Relaxed point defects in PdSSe (P212121)

Each is one defect in a periodic cell, named by the atoms that it adds and removes. Nearby atoms may have rearranged, and its site needn't be the most stable one. Unless it was free, the lattice is the bulk crystal's, which may come from another functional.

One Pd vacancy (Pd15S16Se16, charge -2), relaxed in r2SCAN+rVV10:
47
Lattice="5.621 -5.7304 -7.6469 5.621 5.7304 -7.6469 5.621 -5.7304 7.6469" pbc="T T T"
S 8.96 2.193 -10.87
Se 10.579 -0.649 -10.831
Se 11.924 -3.526 -8.369
Se 6.277 2.242 -8.359
S 7.892 -0.697 -8.299
Se 6.253 -3.666 -8.233
Pd 8.51 -2.853 -7.722
Pd 5.729 -0.041 -7.656
Se 9.047 -5.149 -7.085
S 10.688 -2.211 -7.05
Se 9.088 0.639 -6.946
Se 14.635 -5.034 -6.705
Se 7.789 -7.934 -4.576
Se 7.772 -2.199 -4.554
Se 13.349 -7.95 -4.547
S 6.162 -5.05 -4.534
Se 13.364 -2.196 -4.541
S 6.165 0.667 -4.509
S 11.723 -5.067 -4.443
Pd 13.95 -5.685 -3.895
Pd 5.513 -2.896 -3.871
Pd 5.516 2.831 -3.938
Pd 8.315 -5.688 -3.8
Pd 11.125 -2.903 -3.799
Pd 8.331 0.041 -3.802
Pd 11.134 -8.638 -3.737
S 8.94 -3.534 -3.18
S 3.359 2.217 -3.221
S 8.929 2.197 -3.163
Se 4.961 -0.639 -3.114
Se 10.557 -6.381 -3.043
Se 10.563 -0.654 -3.016
S 2.434 -0.73 -0.909
Se 6.319 -3.522 -0.709
S 7.909 -6.399 -0.619
S 7.962 -0.608 -0.503
Pd 2.954 -2.831 -0.077
Pd 5.723 -5.781 0.006
Pd 8.57 -2.8 0.015
Pd 5.739 -0.046 0.013
Pd 8.517 -8.554 0.054
S 10.738 -7.932 0.65
S 5.107 -2.201 0.623
S 10.74 -2.116 0.583
Se 9.12 -5.051 0.703
S 6.124 -5.06 3.257
Pd 8.311 -5.678 3.877

One Se vacancy (Pd16S16Se15, charge -2), loosely relaxed in r2SCAN+rVV10:
47
Lattice="5.621 -5.7304 -7.6469 5.621 5.7304 -7.6469 5.621 -5.7304 7.6469" pbc="T T T"
Se 13.412 -2.231 -12.085
S 8.892 2.172 -10.908
Se 10.578 -0.69 -10.732
Se 6.335 2.249 -8.469
Se 6.336 -3.49 -8.423
Se 11.844 -3.458 -8.294
S 7.977 -0.634 -8.25
Pd 5.744 0 -7.746
Pd 11.355 -5.732 -7.577
Pd 8.542 -2.787 -7.558
Se 14.743 -5.055 -7.017
Se 9.084 -5.062 -6.874
Se 9.068 0.689 -6.778
S 10.715 -2.172 -6.748
S 11.824 -5.16 -4.56
Se 7.701 -2.235 -4.614
Se 13.36 -8.035 -4.538
S 6.148 -5.085 -4.428
Pd 11.046 -2.944 -4.396
S 6.172 0.644 -4.396
Pd 8.428 0.035 -4.086
Pd 13.95 -5.77 -3.866
Pd 8.382 -5.663 -3.848
Pd 5.476 -2.939 -3.835
Pd 5.533 2.78 -3.803
S 9.027 -3.46 -3.329
S 8.996 2.071 -3.158
S 3.335 2.16 -3.182
Se 10.615 -6.379 -3.123
Se 4.946 -0.691 -3.08
Se 6.254 -3.528 -0.664
S 7.886 -0.639 -0.7
S 7.85 -6.363 -0.571
S 2.32 -0.652 -0.643
Pd 8.529 -2.79 -0.071
Pd 0.127 -0.014 -0.072
Pd 8.519 -8.518 -0.025
Pd 2.922 -2.795 0.062
Pd 5.728 -5.74 0.239
S 10.725 -7.888 0.541
S 10.726 -2.17 0.526
Se 9.142 -5.029 0.682
S 5.12 -2.159 0.695
Se 7.776 -7.892 3.023
S 5.936 -5.258 3.582
Pd 8.27 -5.735 3.946
Pd 5.512 -2.951 3.904

One Se vacancy (Pd16S16Se15, charge -4), loosely relaxed in r2SCAN+rVV10:
47
Lattice="5.621 -5.7304 -7.6469 5.621 5.7304 -7.6469 5.621 -5.7304 7.6469" pbc="T T T"
Se 13.387 -2.213 -12.038
Pd 11.099 -2.875 -11.376
S 8.898 2.212 -10.864
Se 10.593 -0.611 -10.64
Se 6.343 2.215 -8.476
Se 6.338 -3.529 -8.421
Se 11.86 -3.53 -8.358
S 7.98 -0.665 -8.288
Pd 5.748 -0.045 -7.766
Pd 11.365 -5.78 -7.573
Pd 8.547 -2.801 -7.542
Se 14.754 -5.079 -6.989
Se 9.1 -5.074 -6.849
Se 9.065 0.657 -6.756
S 10.721 -2.195 -6.722
S 5.888 0.786 -4.683
Se 13.377 -8.014 -4.473
S 11.833 -5.181 -4.533
Pd 11.092 -2.953 -4.503
Se 7.706 -2.143 -4.547
S 6.161 -5.05 -4.386
Pd 8.19 0.238 -4.437
Pd 13.95 -5.735 -3.78
Pd 8.379 -5.64 -3.804
Pd 5.503 -2.901 -3.802
Pd 2.679 0.025 -3.616
S 9.085 -3.422 -3.355
S 9.006 2.031 -3.17
Se 10.596 -6.416 -3.127
Se 5.002 -0.602 -3.144
S 3.314 2.199 -3.069
S 7.906 -0.689 -0.662
S 7.838 -6.411 -0.613
Se 6.277 -3.559 -0.644
S 2.338 -0.668 -0.63
Pd 8.526 -8.561 -0.067
Pd 0.133 -0.05 -0.063
Pd 2.941 -2.83 0.043
Pd 8.548 -2.842 -0.026
Pd 5.726 -5.776 0.237
S 10.722 -7.929 0.535
S 10.744 -2.215 0.542
Se 9.15 -5.102 0.707
S 5.125 -2.195 0.712
Se 7.809 -7.848 3.055
S 6.043 -5.25 3.542
Pd 5.519 -2.977 3.878

One Se vacancy (Pd16S16Se15, charge -6), loosely relaxed in r2SCAN+rVV10:
47
Lattice="5.621 -5.7304 -7.6469 5.621 5.7304 -7.6469 5.621 -5.7304 7.6469" pbc="T T T"
Se 13.409 -2.251 -12.082
S 8.916 2.188 -10.85
Se 10.586 -0.628 -10.685
Se 6.369 2.25 -8.592
Se 6.372 -3.574 -8.472
Se 11.865 -3.508 -8.353
S 7.99 -0.677 -8.312
Pd 5.777 -0.008 -7.832
Pd 11.376 -5.755 -7.508
Pd 8.51 -2.781 -7.481
Se 14.744 -5.063 -6.952
Se 9.053 0.663 -6.779
Se 9.098 -5.053 -6.749
S 10.743 -2.183 -6.731
S 5.856 0.763 -4.748
Se 13.366 -8.045 -4.452
S 11.816 -5.182 -4.482
Pd 11.095 -2.938 -4.479
Se 7.72 -2.147 -4.539
S 6.168 -5.049 -4.406
Pd 8.154 0.243 -4.444
Pd 13.945 -5.751 -3.785
Pd 8.387 -5.658 -3.848
Pd 5.496 -2.901 -3.833
Pd 5.46 2.853 -3.817
Pd 2.677 0.007 -3.621
S 9.089 -3.434 -3.338
Se 4.999 -0.601 -3.163
S 8.994 2.01 -3.153
Se 10.571 -6.452 -3.103
S 3.34 2.173 -3.043
Se 6.326 -3.593 -0.729
S 7.825 -6.384 -0.605
S 7.886 -0.678 -0.618
S 2.327 -0.639 -0.55
Pd 8.527 -8.533 -0.022
Pd 8.531 -2.799 0.04
Pd 0.12 -0.034 -0.006
Pd 2.925 -2.811 0.096
Pd 5.716 -5.747 0.255
S 10.736 -7.89 0.48
S 10.759 -2.217 0.523
Se 9.179 -5.096 0.721
S 5.127 -2.199 0.68
Se 7.814 -7.873 3.06
S 6.039 -5.278 3.536
Pd 5.505 -3.005 3.879

One Se vacancy (Pd16S16Se15, charge -3, atomic moments summing to 0.8 μB), loosely relaxed in r2SCAN+rVV10:
47
Lattice="5.621 -5.7304 -7.6469 5.621 5.7304 -7.6469 5.621 -5.7304 7.6469" pbc="T T T"
Se 13.405 -2.226 -12.071
S 8.885 2.173 -10.889
Se 10.577 -0.673 -10.696
Se 6.34 2.243 -8.466
Se 6.339 -3.491 -8.424
Se 11.847 -3.469 -8.318
S 7.98 -0.632 -8.245
Pd 5.746 -0.006 -7.735
Pd 11.359 -5.736 -7.585
Pd 8.545 -2.78 -7.544
Se 14.743 -5.057 -7.01
Se 9.093 -5.054 -6.861
S 10.719 -2.169 -6.725
Se 9.06 0.688 -6.742
S 11.82 -5.181 -4.552
Se 7.694 -2.237 -4.594
Se 13.368 -8.037 -4.528
Pd 11.058 -2.953 -4.454
S 6.061 0.689 -4.529
S 6.153 -5.087 -4.405
Pd 8.358 0.08 -4.215
Pd 13.944 -5.768 -3.84
Pd 8.381 -5.663 -3.815
Pd 5.481 -2.946 -3.823
Pd 5.505 2.804 -3.792
S 9.053 -3.452 -3.329
S 9.002 2.056 -3.159
S 3.328 2.166 -3.152
Se 10.609 -6.416 -3.13
Se 4.972 -0.665 -3.111
Se 6.259 -3.529 -0.654
S 7.892 -0.644 -0.7
S 7.838 -6.37 -0.573
S 2.328 -0.647 -0.632
Pd 8.532 -2.795 -0.059
Pd 0.132 -0.012 -0.065
Pd 8.519 -8.523 -0.034
Pd 2.928 -2.795 0.068
Pd 5.729 -5.731 0.274
S 10.724 -7.898 0.544
S 10.73 -2.172 0.528
Se 9.142 -5.043 0.691
S 5.125 -2.156 0.703
Se 7.79 -7.889 3.035
S 6 -5.271 3.539
Pd 5.517 -2.983 3.869
Pd 8.294 -5.734 3.96

One S vacancy (Pd16S15Se16, charge -2), relaxed in r2SCAN+rVV10:
47
Lattice="5.621 -5.7304 -7.6469 5.621 5.7304 -7.6469 5.621 -5.7304 7.6469" pbc="T T T"
Se 10.937 -0.385 -11.297
S 8.982 2.121 -10.71
Se 11.859 -3.543 -8.43
Se 6.258 -3.556 -8.294
Se 6.269 2.179 -8.34
S 7.874 -0.703 -8.25
Pd 11.316 -0.083 -7.749
Pd 8.516 -2.854 -7.607
Pd 5.693 -0.074 -7.598
Pd 5.678 5.661 -7.558
S 10.718 -2.22 -7.028
Se 9.097 -5.095 -6.858
Se 14.648 -5.095 -6.909
Se 9.109 0.622 -6.933
Se 13.42 -7.928 -4.568
Se 7.764 -7.843 -4.583
S 6.131 0.659 -4.451
S 11.8 -5.044 -4.445
Se 7.681 -2.305 -4.445
Pd 14.05 -5.616 -4.006
Pd 5.558 2.858 -3.951
Pd 11.192 -2.894 -3.815
Pd 8.296 0.002 -3.813
Pd 2.746 0.135 -3.715
Pd 8.275 -5.702 -3.611
Pd 5.57 -2.885 -3.333
S 8.957 2.192 -3.293
S 9.016 -3.528 -3.172
S 3.389 2.315 -3.174
Se 10.591 -6.385 -3.129
Se 10.586 -0.642 -3.132
Se 4.953 -0.546 -2.994
Se 6.23 -3.563 -0.881
S 7.885 -6.439 -0.752
S 7.888 -0.686 -0.695
S 2.245 -0.683 -0.541
Pd 8.498 -8.585 -0.068
Pd 8.494 -2.86 -0.125
Pd 2.894 -2.852 0.025
Pd 5.69 -0.069 -0.048
S 5.108 -2.232 0.6
S 10.647 -2.238 0.64
S 10.656 -7.95 0.674
Se 9.019 -5.105 0.661
Se 7.858 -7.914 3.246
S 6.182 -5.038 3.194
Pd 5.527 -2.884 3.782

One S vacancy (Pd16S15Se16, charge -4), relaxed in r2SCAN+rVV10:
47
Lattice="5.621 -5.7304 -7.6469 5.621 5.7304 -7.6469 5.621 -5.7304 7.6469" pbc="T T T"
Pd 11.286 -0.055 -15.203
Pd 11.193 -2.798 -11.499
Se 10.781 -0.329 -11.227
S 8.904 2.099 -10.712
Se 11.814 -3.532 -8.515
Se 6.26 -3.529 -8.291
Se 6.274 2.195 -8.294
S 7.857 -0.673 -8.206
Pd 11.309 -0.074 -7.806
Pd 8.504 -2.842 -7.58
Pd 5.661 -0.06 -7.573
S 10.723 -2.208 -7.062
Se 14.618 -5.074 -6.965
Se 9.132 0.642 -6.886
Se 9.1 -5.085 -6.833
Se 13.46 -7.941 -4.646
Se 7.764 -7.738 -4.512
S 11.752 -5.077 -4.465
Se 7.658 -2.334 -4.404
S 6.162 0.734 -4.421
Pd 13.997 -5.635 -4.036
Pd 11.169 -2.909 -3.856
Pd 8.31 0.014 -3.847
Pd 5.5 -2.993 -3.359
S 9.005 2.204 -3.319
S 9.037 -3.578 -3.162
Se 10.592 -0.652 -3.176
S 3.381 2.303 -3.204
Pd 8.451 -5.824 -3.142
Se 4.967 -0.587 -3.082
Se 10.876 -6.477 -2.931
S 7.875 -6.403 -0.868
Se 6.216 -3.554 -0.933
S 7.881 -0.684 -0.744
S 2.239 -0.674 -0.518
Pd 8.469 -8.57 -0.169
Pd 8.489 -2.862 -0.159
Pd 5.685 -0.047 -0.073
Pd 2.894 -2.833 0.086
S 5.121 -2.207 0.602
S 10.605 -7.941 0.655
Se 8.984 -5.104 0.682
S 10.631 -2.216 0.65
S 6.191 -5.083 3.118
Se 7.855 -7.939 3.182
Pd 5.599 -2.923 3.715
Pd 8.383 -5.623 3.861

One S vacancy (Pd16S15Se16, charge -3, atomic moments summing to 0.8 μB), loosely relaxed in r2SCAN+rVV10:
47
Lattice="5.621 -5.7304 -7.6469 5.621 5.7304 -7.6469 5.621 -5.7304 7.6469" pbc="T T T"
Se 10.791 -0.377 -11.239
S 8.937 2.12 -10.724
Se 11.833 -3.539 -8.476
Se 6.266 -3.544 -8.284
Se 6.27 2.188 -8.316
S 7.868 -0.681 -8.226
Pd 8.511 -2.838 -7.572
Pd 5.679 -0.063 -7.559
Pd 5.671 5.662 -7.576
Se 14.637 -5.078 -6.963
S 10.731 -2.211 -7.047
Se 9.126 0.637 -6.921
Se 9.099 -5.091 -6.843
Se 13.431 -7.93 -4.601
Se 7.769 -7.781 -4.505
S 11.753 -5.068 -4.467
Se 7.689 -2.323 -4.439
S 6.159 0.699 -4.441
Pd 13.994 -5.633 -3.991
Pd 5.552 2.893 -3.909
Pd 11.183 -2.905 -3.845
Pd 8.312 0.009 -3.841
Pd 5.552 -2.956 -3.39
S 8.984 2.192 -3.277
Pd 8.347 -5.763 -3.234
S 9.037 -3.527 -3.152
Se 10.6 -0.651 -3.164
S 3.373 2.294 -3.195
Se 4.954 -0.579 -3.062
Se 10.754 -6.439 -3.003
Se 6.228 -3.551 -0.903
S 7.892 -6.41 -0.839
S 7.888 -0.685 -0.736
S 2.247 -0.673 -0.538
Pd 8.487 -8.569 -0.134
Pd 5.703 -5.805 -0.133
Pd 8.49 -2.853 -0.124
Pd 5.697 -0.059 -0.052
Pd 2.894 -2.839 0.048
S 5.112 -2.219 0.595
S 10.645 -2.226 0.649
S 10.635 -7.945 0.67
Se 8.998 -5.101 0.673
S 6.176 -5.062 3.132
Se 7.856 -7.938 3.18
Pd 5.561 -2.911 3.746
Pd 8.378 -5.615 3.848

One interstitial Pd atom (Pd17S16Se16, charge -2), loosely relaxed in r2SCAN+rVV10:
49
Lattice="5.621 -5.7304 -7.6469 5.621 5.7304 -7.6469 5.621 -5.7304 7.6469" pbc="T T T"
Se 13.429 -2.27 -12.234
Pd 8.366 -0.044 -11.324
Se 10.659 -0.746 -10.713
S 9.015 2.109 -10.726
Se 12.089 -3.603 -8.762
Se 6.203 -3.5 -8.427
S 7.822 -0.577 -8.361
Se 6.185 2.266 -8.416
Pd 8.448 -2.726 -7.767
Se 9.16 -4.955 -7.078
Se 8.956 0.769 -6.956
Se 14.667 -5.086 -6.906
S 10.269 -1.852 -6.626
Pd 11.82 -3.527 -6.201
Se 13.434 -7.974 -4.544
S 6.169 -5.138 -4.46
Se 7.774 -2.287 -4.539
Se 13.404 -2.293 -4.468
S 6.171 0.587 -4.508
S 11.846 -5.109 -4.403
Pd 5.561 2.742 -3.863
Pd 8.345 -5.763 -3.791
Pd 5.562 -2.997 -3.764
Pd 8.335 -0.039 -3.806
Pd 11.192 -2.998 -3.577
S 3.367 2.135 -3.191
S 9.006 2.124 -3.245
Se 10.557 -6.496 -3.05
S 8.934 -3.608 -3.148
Se 4.99 -0.715 -3.115
Se 10.581 -0.686 -3.028
Se 6.27 -3.501 -0.733
S 7.932 -0.693 -0.676
S 2.23 -0.569 -0.703
S 7.736 -6.433 -0.57
Pd 5.706 -0.051 -0.263
Pd 2.853 -2.756 -0.166
Pd 11.249 -5.739 -0.085
Pd 8.533 -8.541 -0.003
Pd 8.493 -2.822 0.021
Pd 0.057 -0.014 0.016
Pd 5.579 -5.676 0.066
S 5.015 -2.137 0.536
S 10.7 -7.896 0.627
Se 9.018 -5.097 0.723
S 10.68 -2.17 0.67
S 6.156 -5.151 3.197
Pd 5.556 -2.964 3.766
Pd 8.343 -5.754 3.862

One interstitial Pd atom (Pd17S16Se16, charge -4), relaxed in r2SCAN+rVV10:
49
Lattice="5.621 -5.7304 -7.6469 5.621 5.7304 -7.6469 5.621 -5.7304 7.6469" pbc="T T T"
S 9.019 2.133 -10.806
Se 10.351 -0.936 -10.308
Se 6.307 2.174 -8.351
Se 11.917 -3.518 -8.336
S 7.713 -0.687 -8.238
Pd 8.588 -2.799 -7.813
Pd 11.356 -5.758 -7.531
Pd 5.628 0.04 -7.439
Se 14.854 -5.013 -7.114
S 10.709 -2.189 -7
Se 9.021 -5.069 -6.947
Se 9.032 0.591 -6.895
Pd 6.425 -3.66 -6.304
Se 13.504 -7.987 -4.609
Se 7.744 -7.849 -4.533
S 11.842 -5.088 -4.517
Se 13.444 -2.284 -4.54
Se 7.827 -2.249 -4.483
S 6.168 0.639 -4.487
S 6.263 -5.026 -4.402
Pd 8.387 0.062 -3.911
Pd 14.026 -5.731 -3.818
Pd 11.224 -2.954 -3.775
Pd 5.552 2.783 -3.784
Pd 8.411 -5.672 -3.717
Pd 5.601 -2.902 -3.648
S 9.019 2.226 -3.302
S 3.396 2.132 -3.221
Se 10.688 -6.425 -3.13
S 9.055 -3.552 -3.058
Se 10.597 -0.69 -3.09
Se 4.992 -0.628 -3.03
Se 12.073 -9.299 -1.208
Se 6.209 -3.482 -0.716
S 2.376 -0.735 -0.72
S 7.883 -0.609 -0.719
S 7.87 -6.341 -0.648
Pd 8.495 -2.783 -0.111
Pd 8.524 -8.481 -0.004
Pd 5.668 -5.754 -0.03
Pd 2.901 -2.852 0.07
S 10.688 -2.138 0.498
S 5.081 -2.184 0.727
Se 8.975 -4.987 0.768
S 10.406 -7.66 1.117
S 6.192 -5.127 3.145
Pd 5.584 -2.934 3.685
Pd 8.381 -5.742 3.773
Pd 5.763 -5.796 7.27

One interstitial Pd atom (Pd17S16Se16, charge -1, atomic moments summing to 0.8 μB), loosely relaxed in r2SCAN+rVV10:
49
Lattice="5.621 -5.7304 -7.6469 5.621 5.7304 -7.6469 5.621 -5.7304 7.6469" pbc="T T T"
Se 13.434 -2.267 -12.253
Pd 8.382 -0.045 -11.31
Se 10.673 -0.742 -10.727
S 9.039 2.109 -10.716
Se 11.988 -3.563 -8.674
S 7.811 -0.582 -8.363
Se 6.181 2.265 -8.406
Pd 8.438 -2.734 -7.777
Pd 5.661 -5.743 -7.617
Se 9.137 -4.971 -7.087
Se 8.952 0.765 -6.967
Se 14.642 -5.072 -6.934
S 10.283 -1.869 -6.663
Pd 11.782 -3.534 -6.173
Se 13.442 -7.977 -4.536
S 6.178 -5.13 -4.476
Se 7.797 -2.288 -4.528
S 6.188 0.587 -4.507
Se 13.436 -2.297 -4.446
S 11.857 -5.111 -4.348
Pd 5.579 2.743 -3.863
Pd 8.351 -5.766 -3.805
Pd 5.577 -2.992 -3.777
Pd 8.352 -0.035 -3.807
Pd 11.216 -2.993 -3.552
S 9.01 2.132 -3.261
S 3.384 2.135 -3.197
Se 10.562 -6.503 -3.068
S 8.946 -3.614 -3.136
Se 5.007 -0.718 -3.12
Se 10.599 -0.677 -3.033
Se 11.807 -9.23 -0.775
Se 6.262 -3.503 -0.738
S 7.922 -0.693 -0.7
S 2.206 -0.584 -0.699
S 7.753 -6.408 -0.583
Pd 5.691 -0.061 -0.285
Pd 8.508 -8.545 -0.051
Pd 11.238 -5.739 -0.074
Pd 2.844 -2.752 -0.148
Pd 8.487 -2.817 0.014
Pd 5.579 -5.682 0.052
S 5.015 -2.14 0.537
S 10.676 -7.898 0.622
Se 9.01 -5.089 0.732
S 10.671 -2.173 0.675
S 6.176 -5.154 3.191
Pd 5.572 -2.98 3.78
Pd 8.363 -5.752 3.863

One interstitial Pd atom (Pd17S16Se16, charge -3, atomic moments summing to 0.8 μB), loosely relaxed in r2SCAN+rVV10:
49
Lattice="5.621 -5.7304 -7.6469 5.621 5.7304 -7.6469 5.621 -5.7304 7.6469" pbc="T T T"
S 8.982 2.158 -10.798
Se 10.524 -0.786 -10.542
Se 6.479 -3.603 -8.813
Se 11.888 -3.532 -8.385
Se 6.306 2.187 -8.369
S 7.747 -0.713 -8.238
Pd 8.57 -2.822 -7.729
Pd 11.348 -5.767 -7.556
Pd 5.623 0.034 -7.512
Se 14.847 -4.989 -7.088
S 10.719 -2.188 -7.028
Se 9.047 -5.093 -6.926
Se 9.039 0.595 -6.912
Pd 6.307 -3.611 -6.245
Se 13.491 -7.969 -4.597
Se 7.801 -7.899 -4.543
S 11.834 -5.093 -4.485
Se 7.812 -2.264 -4.465
Se 13.43 -2.252 -4.541
S 6.168 0.634 -4.477
S 6.25 -5.056 -4.378
Pd 14.014 -5.719 -3.805
Pd 11.218 -2.954 -3.775
Pd 8.375 0.045 -3.845
Pd 5.574 2.803 -3.829
Pd 8.402 -5.711 -3.694
Pd 5.586 -2.931 -3.615
S 3.409 2.154 -3.228
S 9.031 2.201 -3.249
Se 10.688 -6.434 -3.102
S 9.053 -3.573 -3.066
Se 10.618 -0.691 -3.092
Se 4.993 -0.637 -3.039
S 7.865 -6.333 -0.675
Se 6.222 -3.481 -0.728
S 2.362 -0.731 -0.704
S 7.883 -0.606 -0.682
Pd 8.503 -8.48 -0.067
Pd 5.661 -5.756 -0.057
Pd 8.509 -2.783 -0.113
Pd 2.903 -2.856 0.04
S 10.691 -2.15 0.523
Se 8.988 -4.99 0.743
S 5.083 -2.197 0.715
S 10.351 -7.629 1.068
S 6.196 -5.12 3.151
Pd 5.595 -2.937 3.731
Pd 8.373 -5.731 3.818
Pd 5.751 -5.804 7.315

One interstitial Se atom (Pd16S16Se17, charge +2), loosely relaxed in r2SCAN+rVV10:
49
Lattice="5.621 -5.7304 -7.6469 5.621 5.7304 -7.6469 5.621 -5.7304 7.6469" pbc="T T T"
Pd 8.438 -0.004 -11.293
Se 10.729 -0.657 -10.819
S 9.09 2.164 -10.654
Se 11.937 -3.449 -8.825
S 7.802 -0.627 -8.317
Se 6.175 2.203 -8.25
Pd 8.442 -2.82 -7.905
S 10.651 -2.199 -7.475
Pd 5.64 -0.042 -7.538
Se 8.948 -5.088 -7.156
Se 14.636 -4.994 -6.981
Se 9.06 0.647 -6.959
Se 11.37 -4.176 -5.905
Se 7.817 -7.946 -4.681
S 6.198 -5.037 -4.564
Se 7.846 -2.259 -4.577
Se 13.447 -7.936 -4.509
S 6.154 0.6 -4.483
S 11.89 -5.085 -3.883
Pd 8.355 0.007 -3.904
Pd 5.6 2.792 -3.885
Pd 8.353 -5.713 -3.849
Pd 5.612 -2.923 -3.773
Pd 2.769 0.034 -3.63
Pd 11.188 -2.889 -3.444
S 8.978 2.164 -3.321
S 3.396 2.214 -3.159
S 8.916 -3.555 -3.1
Se 10.567 -0.594 -3.061
Se 10.466 -6.556 -2.994
Se 5.054 -0.668 -3.004
Se 11.766 -9.218 -0.763
S 2.109 -0.732 -0.808
S 7.902 -6.29 -0.688
Se 6.266 -3.47 -0.693
S 7.918 -0.659 -0.688
Pd 5.637 0.004 -0.322
Pd 8.494 -8.49 -0.201
Pd 5.689 -5.73 -0.067
Pd 2.841 -2.827 -0.079
Pd 11.234 -0.028 -0.053
Pd 8.489 -2.793 0.074
S 5.012 -2.121 0.561
S 10.612 -7.936 0.665
S 10.652 -2.138 0.728
Se 9.011 -5.067 0.822
S 6.239 -5.119 3.209
Se 7.823 -7.957 3.372
Pd 5.576 -2.961 3.793

One interstitial Se atom (Pd16S16Se17, charge -2), loosely relaxed in r2SCAN+rVV10:
49
Lattice="5.621 -5.7304 -7.6469 5.621 5.7304 -7.6469 5.621 -5.7304 7.6469" pbc="T T T"
Pd 11.179 -2.756 -11.39
Se 10.207 -0.827 -10.234
Se 6.28 2.03 -8.477
Se 11.86 -3.611 -8.299
S 7.809 -0.758 -8.232
Pd 8.498 -2.924 -7.723
Pd 8.475 2.812 -7.7
Pd 14.14 -2.959 -7.607
Pd 5.657 -0.156 -7.566
Pd 11.265 -0.165 -7.544
Se 14.771 -5.244 -7.06
Se 9.001 -5.176 -6.972
S 10.641 -2.322 -6.929
Se 9.005 0.582 -6.873
Se 6.122 -5.342 -5.669
Se 13.498 -7.817 -4.686
S 11.87 -4.924 -4.628
Se 7.847 -2.048 -4.493
S 6.247 0.897 -4.515
Se 7.763 -7.619 -4.441
Pd 11.291 -2.761 -3.978
Pd 11.234 -8.484 -3.948
Pd 14.043 -5.548 -3.915
Pd 8.426 0.23 -3.868
Pd 5.655 -2.625 -3.613
Pd 8.558 -5.445 -3.497
S 6.379 -4.787 -3.513
S 3.357 2.325 -3.252
S 3.415 -3.431 -3.177
Se 10.682 -0.506 -3.245
Se 10.831 -6.242 -3.129
S 9.162 -3.271 -3.139
Se 5.007 -0.355 -3.111
Se 11.887 -9.225 -0.967
S 2.348 -0.77 -0.839
S 7.752 -0.766 -0.77
Se 6.157 -3.641 -0.662
S 7.832 -6.535 -0.562
Pd 11.293 -0.147 -0.561
Pd 8.446 -2.924 -0.203
Pd 5.634 -0.156 -0.005
S 10.646 -2.256 0.288
S 10.735 -8.095 0.614
Se 9.038 -5.114 0.692
S 4.999 -2.264 0.699
Se 7.946 -7.847 3.013
S 6.238 -4.905 3.036
Pd 8.408 -5.561 3.7
S 3.436 -3.354 4.415

One interstitial Se atom (Pd16S16Se17, charge -4), loosely relaxed in r2SCAN+rVV10:
49
Lattice="5.621 -5.7304 -7.6469 5.621 5.7304 -7.6469 5.621 -5.7304 7.6469" pbc="T T T"
Se 13.444 -2.31 -12.138
Pd 11.215 -2.899 -11.32
S 8.917 2.08 -10.958
Se 10.592 -0.612 -10.751
S 7.745 -0.909 -8.994
Se 6.424 2.34 -8.584
Se 6.244 -3.618 -8.412
Se 11.788 -3.464 -8.39
Pd 8.451 -2.806 -7.798
Pd 11.286 -5.72 -7.615
Pd 5.695 -5.77 -7.453
S 10.58 -2.063 -7.094
Se 14.661 -5.026 -6.907
Se 9.074 -4.938 -6.784
Se 9.34 0.941 -6.77
Se 7.04 0.26 -5.926
Se 13.378 -2.306 -4.674
S 11.77 -5.146 -4.561
S 6.214 -5.081 -4.5
Se 7.796 -2.18 -4.302
Pd 8.382 -5.771 -3.851
Pd 13.946 -5.816 -3.928
Pd 11.15 -2.997 -3.865
S 6.202 0.634 -3.862
Pd 5.524 -2.995 -3.74
Pd 8.423 0.029 -3.368
Se 10.604 -6.457 -3.159
S 3.363 2.07 -3.222
S 9.01 -3.649 -3.077
Se 10.722 -0.722 -3.072
Se 4.567 -1.074 -2.554
S 7.897 -6.377 -0.78
Se 6.267 -3.424 -0.711
S 7.889 -0.651 -0.607
Pd 11.357 -5.757 -0.456
S 2.221 -0.542 -0.483
Pd 8.494 -8.546 -0.218
Pd 5.737 -5.716 -0.152
Pd 8.576 -2.805 -0.071
Pd 2.989 -2.662 -0.008
S 10.654 -7.899 0.385
Se 9.183 -5.089 0.522
S 10.787 -2.303 0.616
S 5.143 -2.134 0.74
Se 7.818 -2.37 3.011
S 6.201 -5.135 3.131
Pd 8.332 -5.808 3.831
Pd 5.588 -2.999 3.832
S 3.422 -3.488 4.651

One interstitial Se atom (Pd16S16Se17, charge +1, atomic moments summing to 0.8 μB), loosely relaxed in r2SCAN+rVV10:
49
Lattice="5.621 -5.7304 -7.6469 5.621 5.7304 -7.6469 5.621 -5.7304 7.6469" pbc="T T T"
Pd 8.446 0.012 -11.252
Se 10.741 -0.658 -10.836
Se 11.933 -3.455 -8.756
S 7.784 -0.617 -8.298
Se 6.165 2.206 -8.235
Pd 8.425 -2.805 -7.873
Pd 5.639 -0.034 -7.486
S 10.641 -2.192 -7.417
Se 8.977 -5.079 -7.19
Se 14.634 -5.021 -6.956
Se 9.078 0.67 -6.99
Se 11.444 -4.367 -5.794
Se 7.826 -7.933 -4.688
S 6.216 -5.047 -4.591
Se 7.868 -2.257 -4.618
Se 13.429 -7.906 -4.495
S 6.16 0.627 -4.546
Se 13.42 -2.224 -4.269
Pd 5.605 -2.919 -3.881
Pd 8.354 0.014 -3.946
Pd 5.586 2.804 -3.934
Pd 8.363 -5.704 -3.849
S 11.89 -5.068 -3.745
Pd 2.773 0.039 -3.684
Pd 11.164 -2.865 -3.412
S 8.965 2.165 -3.327
S 3.403 2.21 -3.195
S 8.894 -3.538 -3.09
Se 5.063 -0.668 -3.087
Se 10.553 -0.578 -3.076
S 3.496 -3.541 -3.029
Se 10.447 -6.568 -2.934
S 2.102 -0.717 -0.815
Se 11.756 -9.227 -0.737
S 7.896 -6.325 -0.673
Se 6.278 -3.476 -0.739
S 7.95 -0.66 -0.717
Pd 5.656 -0.02 -0.353
Pd 8.479 -8.507 -0.116
Pd 5.681 -5.734 -0.116
Pd 2.827 -2.814 -0.087
Pd 11.244 -0.034 -0.007
Pd 8.484 -2.794 0.064
S 5.019 -2.123 0.507
S 10.616 -7.934 0.697
S 10.643 -2.144 0.746
Se 8.99 -5.062 0.813
S 6.226 -5.106 3.185
Pd 5.565 -2.95 3.795
